Relaxed crystal structures

K2HgSnS4 (I-42m), relaxed in r2SCAN+rVV10:
{"group": "I-42m", "cell": {"a": 7.696, "c": 6.782}, "sites": [["Hg", "2a", 0, 0, 0], ["Sn", "2b", 0, 0, 0.5], ["K", "4c", 0, 0.5, 0], ["S", "8i", 0.1705, 0.1705, 0.2718]]}

Rb2SnS3 (Cmc21), relaxed in r2SCAN+rVV10:
{"group": "Cmc2_1", "cell": {"a": 12.241, "b": 8.737, "c": 6.885}, "sites": [["Rb", "8b", 0.1562, 0.662, 0.22], ["Sn", "4a", 0, 0.0858, 0.238], ["S", "4a", 0, 0.354, 0.2743], ["S", "8b", 0.1384, 0.0118, -0.0182]]}

K2SnS3 (P-1), relaxed in r2SCAN+rVV10:
{"group": "P-1", "cell": {"a": 6.657, "b": 7.384, "c": 8.152, "alpha": 75.48, "beta": 73.76, "gamma": 67.34}, "sites": [["K", "2i", 0.0896, 0.2079, 0.1254], ["K", "2i", 0.3614, 0.5321, 0.3079], ["Sn", "2i", 0.3507, 0.0659, 0.6948], ["S", "2i", 0.146, 0.3993, 0.7186], ["S", "2i", 0.2753, 0.9425, 0.4689], ["S", "2i", 0.3676, 0.8154, 0.9377]]}

K2SnS3 (P-1), relaxed in PBEsol:
{"group": "P-1", "cell": {"a": 6.63, "b": 7.396, "c": 8.215, "alpha": 75.93, "beta": 74.09, "gamma": 67.37}, "sites": [["K", "2i", 0.0971, 0.21, 0.1173], ["K", "2i", 0.3561, 0.5362, 0.3073], ["Sn", "2i", 0.3506, 0.0653, 0.6919], ["S", "2i", 0.1522, 0.3997, 0.7171], ["S", "2i", 0.2696, 0.9517, 0.4635], ["S", "2i", 0.3632, 0.8159, 0.9322]]}

CsLiSnS3 (P-1), relaxed in r2SCAN+rVV10:
{"group": "P-1", "cell": {"a": 5.752, "b": 7.734, "c": 9.248, "alpha": 69.56, "beta": 73.88, "gamma": 91.99}, "sites": [["Li", "2i", 0.2303, 0.0059, 0.0348], ["Cs", "2i", 0.3084, 0.484, 0.3102], ["Sn", "2i", 0.389, -0.0041, 0.6902], ["S", "2i", 0.1391, 0.2008, 0.7728], ["S", "2i", 0.2563, 0.821, 0.5447], ["S", "2i", 0.4942, 0.7993, 0.9136]]}

K3SnBS5 (Cm), relaxed in r2SCAN+rVV10:
{"group": "Cm", "cell": {"a": 13.63, "b": 6.545, "c": 6.733, "beta": 109.71}, "sites": [["K", "2a", 0, 0, 0], ["K", "2a", 0.2481, 0, 0.7796], ["K", "2a", 0.5294, 0, 0.4557], ["Sn", "2a", 0.8237, 0, 0.438], ["B", "2a", 0.6324, 0, 0.0755], ["S", "2a", 0.0005, 0, 0.4771], ["S", "2a", 0.4984, 0, 0.9177], ["S", "2a", 0.7687, 0, 0.7305], ["S", "4b", 0.2063, 0.2627, 0.1785]]}

RbK2SnBS5 (Cm), relaxed in r2SCAN+rVV10:
{"group": "Cm", "cell": {"a": 13.565, "b": 6.627, "c": 6.855, "beta": 110.29}, "sites": [["K", "2a", 0, 0, 0], ["K", "2a", 0.2469, 0, 0.7775], ["Rb", "2a", 0.5165, 0, 0.4326], ["Sn", "2a", 0.8233, 0, 0.436], ["B", "2a", 0.6332, 0, 0.0689], ["S", "2a", 1.0011, 0, 0.4759], ["S", "2a", 0.4985, 0, 0.9099], ["S", "2a", 0.7679, 0, 0.7218], ["S", "4b", 0.2076, 0.2653, 0.1733]]}

K3SnBS5 (P21/m), relaxed in r2SCAN+rVV10:
{"group": "P2_1/m", "cell": {"a": 13.596, "b": 6.524, "c": 6.652, "beta": 112.22}, "sites": [["K", "2e", 1.0263, 0.25, 0.8152], ["K", "2e", 0.2571, 0.25, 0.4421], ["K", "2e", 0.5255, 0.25, 0.2383], ["Sn", "2e", 0.8274, 0.25, 0.2506], ["B", "2e", 0.6325, 0.25, 0.8709], ["S", "2e", 1.0055, 0.25, 0.2873], ["S", "2e", 0.4968, 0.25, 0.7003], ["S", "2e", 0.782, 0.25, 0.5544], ["S", "4f", 0.7064, 0.0098, 0.982]]}

K3SnBS5 (P-1), relaxed in r2SCAN+rVV10:
{"group": "P-1", "cell": {"a": 13.581, "b": 6.301, "c": 6.818, "alpha": 85.22, "beta": 107.51, "gamma": 82.25}, "sites": [["K", "2i", 0.0112, 0.2494, 0.8008], ["K", "2i", 0.2721, 0.1859, 0.399], ["K", "2i", 0.5435, 0.3178, 0.2704], ["Sn", "2i", 0.828, 0.2586, 0.2637], ["B", "2i", 0.6503, 0.1862, 0.9124], ["S", "2i", 0.0024, 0.2473, 0.2751], ["S", "2i", 0.5339, 0.1502, 0.7252], ["S", "2i", 0.7764, 0.312, 0.5546], ["S", "2i", 0.7429, -0.039, 1.1013], ["S", "2i", 0.6867, 0.4555, 0.9556]]}

CsK2SnBS5 (P-1), relaxed in r2SCAN+rVV10:
{"group": "P-1", "cell": {"a": 12.745, "b": 7.034, "c": 7.258, "alpha": 69.25, "beta": 112.31, "gamma": 97.18}, "sites": [["K", "2i", 0.058, 0.2695, 0.8973], ["K", "2i", 0.2889, 0.4506, 0.4861], ["Cs", "2i", 0.4748, 0.2034, 0.2276], ["Sn", "2i", 0.8605, 0.1048, 0.4216], ["B", "2i", 0.6666, 0.2445, 0.9916], ["S", "2i", 0.0371, 0.2565, 0.3912], ["S", "2i", 0.5456, 0.303, 0.7549], ["S", "2i", 0.8021, 0.0927, 0.6953], ["S", "2i", 0.7294, 0.9855, 0.1376], ["S", "2i", 0.7373, 0.429, 0.1248]]}

CsRbKSnBS5 (P-1), relaxed in r2SCAN+rVV10:
{"group": "P-1", "cell": {"a": 12.605, "b": 7.093, "c": 7.426, "alpha": 69.19, "beta": 111.83, "gamma": 96.95}, "sites": [["Rb", "2i", 0.0522, 0.2642, 0.9045], ["K", "2i", 0.2924, 0.4482, 0.5012], ["Cs", "2i", 0.4752, 0.1984, 0.2275], ["Sn", "2i", 0.8569, 0.1039, 0.4131], ["B", "2i", 0.6681, 0.2476, 0.9878], ["S", "2i", 0.0386, 0.2529, 0.3993], ["S", "2i", 0.548, 0.3074, 0.7555], ["S", "2i", 0.7867, 0.0887, 0.669], ["S", "2i", 0.733, 0.9909, 0.1274], ["S", "2i", 0.7359, 0.427, 0.1227]]}

CsRbKSnBS5 (P-1), relaxed in r2SCAN+rVV10:
{"group": "P-1", "cell": {"a": 13.272, "b": 6.949, "c": 7.211, "alpha": 71.07, "beta": 114.19, "gamma": 95.98}, "sites": [["K", "2i", 0.0619, 0.2663, 0.8881], ["Rb", "2i", 0.2811, 0.429, 0.4496], ["Cs", "2i", 0.4941, 0.2166, 0.232], ["Sn", "2i", 0.861, 0.1048, 0.4131], ["B", "2i", 0.6654, 0.2356, 0.9817], ["S", "2i", 0.0305, 0.255, 0.3935], ["S", "2i", 0.5415, 0.2892, 0.7473], ["S", "2i", 0.8058, 0.091, 0.6873], ["S", "2i", 0.7297, 0.9767, 0.1259], ["S", "2i", 0.7368, 0.427, 0.1117]]}

CsK2SnBS5 (C2/c), relaxed in r2SCAN+rVV10:
{"group": "C2/c", "cell": {"a": 8.107, "b": 11.49, "c": 24.091, "beta": 93.3}, "sites": [["K", "8f", 0.9641, 0.3103, 0.0312], ["K", "8f", 0.3807, 0.0938, 0.1418], ["Cs", "4e", 0, 0.3066, 0.25], ["Cs", "4e", 0, 0.8494, 0.25], ["Sn", "8f", 0.0331, 0.0568, 0.9311], ["B", "8f", 0.2125, 0.9647, 0.8323], ["S", "8f", 0.2022, 0.054, 0.0172], ["S", "8f", 0.2897, 0.9165, 0.769], ["S", "8f", 0.8707, 0.2175, 0.9035], ["S", "8f", 0.0339, 0.8959, 0.864], ["S", "8f", 0.291, 0.0948, 0.8694]]}

CsK2SnBS5 (P-1), relaxed in r2SCAN+rVV10:
{"group": "P-1", "cell": {"a": 13.588, "b": 6.769, "c": 7.104, "alpha": 73.52, "beta": 115.37, "gamma": 95.24}, "sites": [["K", "2i", 0.0639, 0.2726, 0.8828], ["Cs", "2i", 0.278, 0.4222, 0.4206], ["K", "2i", 0.4921, 0.2319, 0.2043], ["Sn", "2i", 0.861, 0.1006, 0.4155], ["B", "2i", 0.6595, 0.2166, 0.9872], ["S", "2i", 0.0226, 0.2578, 0.3883], ["S", "2i", 0.5339, 0.2589, 0.752], ["S", "2i", 0.8143, 0.085, 0.7003], ["S", "2i", 0.7311, 0.9621, 0.1199], ["S", "2i", 0.7242, 0.417, 0.1237]]}
